Relaxed surfaces of PtNi3N (Pm-3m)

Miller indices refer to the conventional cell with roughly a = 3.8 Å. A slab's termination, or an adsorbate's site, needn't be the most stable one. Unless it was free, the lattice is the bulk crystal's, which may come from another functional.

A (100) slab (3 N, 9 Ni and 3 Pt atoms, net moment 6.1 μB), relaxed in r2SCAN with the first 5 atoms held:
15
Lattice="3.7717 0 0 0 3.7717 0 0 0 23.6492" pbc="T T F"
Pt 0 0 10.882
Ni 1.886 1.886 10.882
Ni 1.886 0 12.768
Ni 0 1.886 12.768
N 1.886 1.886 12.768
Ni 1.886 1.886 7.132
Pt 0 0 7.161
Ni 1.886 0 8.983
Ni 0 1.886 8.983
N 1.886 1.886 8.998
Pt 0 0 14.608
Ni 1.886 1.886 14.69
Ni 1.886 0 16.466
Ni 0 1.886 16.466
N 1.886 1.886 16.617

A (111) slab (10 N, 30 Ni and 10 Pt atoms, net moment 17 μB), relaxed in r2SCAN:
50
Lattice="5.3339 0 0 0 9.2387 0 0 0 25.1079" pbc="T T F"
N 0 9.22 7.482
Ni 1.364 0.822 8.113
Ni 3.97 0.822 8.113
Ni 0 7.623 8.127
Pt 0 3.132 8.27
Ni 2.667 3.231 8.264
Ni 1.451 5.33 8.276
Ni 3.883 5.33 8.276
Pt 2.667 7.68 8.269
N 2.667 1.54 9.267
N 0 6.142 9.256
Pt 0 0.009 10.394
Ni 2.667 0.006 10.359
Ni 1.342 2.296 10.37
Ni 3.992 2.296 10.37
Ni 0 4.641 10.385
Pt 2.667 4.615 10.413
Ni 1.314 6.933 10.374
Ni 4.02 6.933 10.374
N 0 3.076 11.463
N 2.667 7.699 11.468
Ni 1.33 8.47 12.546
Ni 4.004 8.47 12.546
Ni 0 1.54 12.554
Pt 2.667 1.54 12.554
Ni 1.33 3.848 12.562
Ni 4.004 3.848 12.562
Pt 0 6.159 12.554
Ni 2.667 6.159 12.554
N 0 0.004 13.645
N 2.667 4.619 13.64
Ni 1.342 0.784 14.738
Ni 3.992 0.784 14.738
Pt 0 3.071 14.714
Ni 2.667 3.073 14.749
Ni 1.314 5.386 14.734
Ni 4.02 5.386 14.734
Ni 0 7.677 14.723
Pt 2.667 7.703 14.695
N 2.667 1.539 15.841
N 0 6.176 15.852
Pt 2.667 4.638 16.838
Ni 1.451 6.988 16.832
Ni 3.883 6.988 16.832
Ni 2.667 9.087 16.844
Pt 0 9.187 16.838
Ni 1.364 2.257 16.995
Ni 3.97 2.257 16.995
Ni 0 4.695 16.981
N 0 3.099 17.626

A (211) slab (7 N, 21 Ni and 7 Pt atoms, net moment 11.2 μB), relaxed in r2SCAN with the first 12 atoms held:
35
Lattice="5.3339 0 0 0 6.5327 0 0 0 24.9984" pbc="T T F"
Ni 1.333 4.355 10.959
Ni 4 4.355 10.959
Ni 0 0 11.729
Pt 2.667 0 11.729
N 2.667 3.266 11.729
Ni 1.333 2.178 12.499
Ni 4 2.178 12.499
N 0 1.089 13.269
Pt 0 4.355 13.269
Ni 2.667 4.355 13.269
Ni 1.333 0 14.039
Ni 4 0 14.039
Pt 0 0.087 7.248
Ni 2.667 6.435 7.262
Ni 1.257 2.231 8.01
Ni 4.077 2.231 8.01
N 2.667 1.095 8.609
Pt 2.667 4.299 8.603
Ni 0 4.373 8.58
Ni 1.351 6.517 9.444
Ni 3.983 6.517 9.444
Ni 2.667 2.15 10.208
Pt 0 2.21 10.217
N 0 5.441 10.2
Pt 2.667 2.224 14.779
Ni 0 2.26 14.781
N 2.667 5.415 14.819
Ni 1.319 4.403 15.672
Ni 4.015 4.403 15.672
Pt 0 0.001 16.253
N 0 3.333 16.357
Ni 2.667 6.461 16.412
Ni 1.246 2.126 17.013
Ni 4.088 2.126 17.013
N 2.667 1.29 17.476

A (310) slab (18 N, 54 Ni and 18 Pt atoms, net moment 35.6 μB), relaxed in r2SCAN:
90
Lattice="7.5433 0 0 0 11.9271 0 0 0 24.9544" pbc="T T F"
Ni 5.658 6.146 7.235
Ni 1.886 0.561 7.505
N 1.886 10.653 7.631
N 5.658 10.615 7.736
Pt 3.777 4.647 7.831
Pt 7.538 4.647 7.831
Ni 3.815 10.767 7.847
Ni 7.5 10.767 7.847
Ni 1.886 3.01 8.326
Ni 5.658 8.924 8.324
Ni 5.658 3.03 8.359
Ni 1.886 8.966 8.376
Pt 3.834 1.299 8.84
Pt 7.481 1.299 8.84
Ni 0.026 7.12 8.805
Ni 3.746 7.12 8.805
N 5.658 7.094 8.768
N 1.886 7.185 8.877
Ni 1.886 5.403 9.435
Ni 5.658 11.397 9.398
Ni 1.886 11.217 9.485
Ni 5.658 5.373 9.599
N 1.886 3.621 10.115
Pt 3.808 9.454 10.118
Pt 7.507 9.454 10.118
Ni 0.007 3.573 10.151
Ni 3.765 3.573 10.151
N 5.658 3.579 10.209
Ni 1.886 1.79 10.626
Ni 5.658 1.784 10.689
Ni 1.886 7.723 10.669
Ni 5.658 7.694 10.669
N 1.886 11.912 11.235
Ni 3.776 11.917 11.189
Ni 7.539 11.917 11.189
Pt 0.009 5.958 11.331
Pt 3.763 5.958 11.331
N 5.658 11.911 11.262
Ni 1.886 10.118 11.843
Ni 1.886 4.187 11.909
Ni 5.658 10.136 11.862
Ni 5.658 4.177 11.965
N 5.658 8.333 12.431
Pt 0 2.385 12.477
Pt 3.772 2.385 12.477
Ni 0 8.349 12.477
Ni 3.772 8.349 12.477
N 1.886 8.365 12.523
Ni 1.886 0.594 12.989
Ni 5.658 0.584 13.045
Ni 1.886 6.562 13.092
Ni 5.658 6.58 13.111
Pt 3.781 10.74 13.623
Pt 7.534 10.74 13.623
N 1.886 4.787 13.692
N 5.658 4.786 13.72
Ni 0.005 4.781 13.766
Ni 3.767 4.781 13.766
Ni 1.886 2.987 14.265
Ni 5.658 2.981 14.328
Ni 1.886 9.004 14.286
Ni 5.658 8.975 14.285
N 1.886 1.192 14.745
N 5.658 1.15 14.839
Ni 3.778 1.198 14.803
Ni 7.537 1.198 14.803
Pt 0.036 7.244 14.837
Pt 3.735 7.244 14.837
Ni 1.886 11.325 15.355
Ni 5.658 5.481 15.47
Ni 5.658 11.295 15.519
Ni 1.886 5.301 15.557
Pt 0.062 3.472 16.115
Pt 3.709 3.472 16.115
N 5.658 9.513 16.077
Ni 3.798 9.578 16.149
Ni 7.517 9.578 16.149
N 1.886 9.604 16.186
Ni 1.886 1.741 16.595
Ni 5.658 1.76 16.628
Ni 5.658 7.732 16.579
Ni 1.886 7.774 16.63
Pt 0.005 0.123 17.123
Pt 3.767 0.123 17.123
Ni 0.043 5.931 17.107
Ni 3.728 5.931 17.107
N 1.886 6.083 17.218
N 5.658 6.045 17.323
Ni 5.658 4.21 17.449
Ni 1.886 10.552 17.719
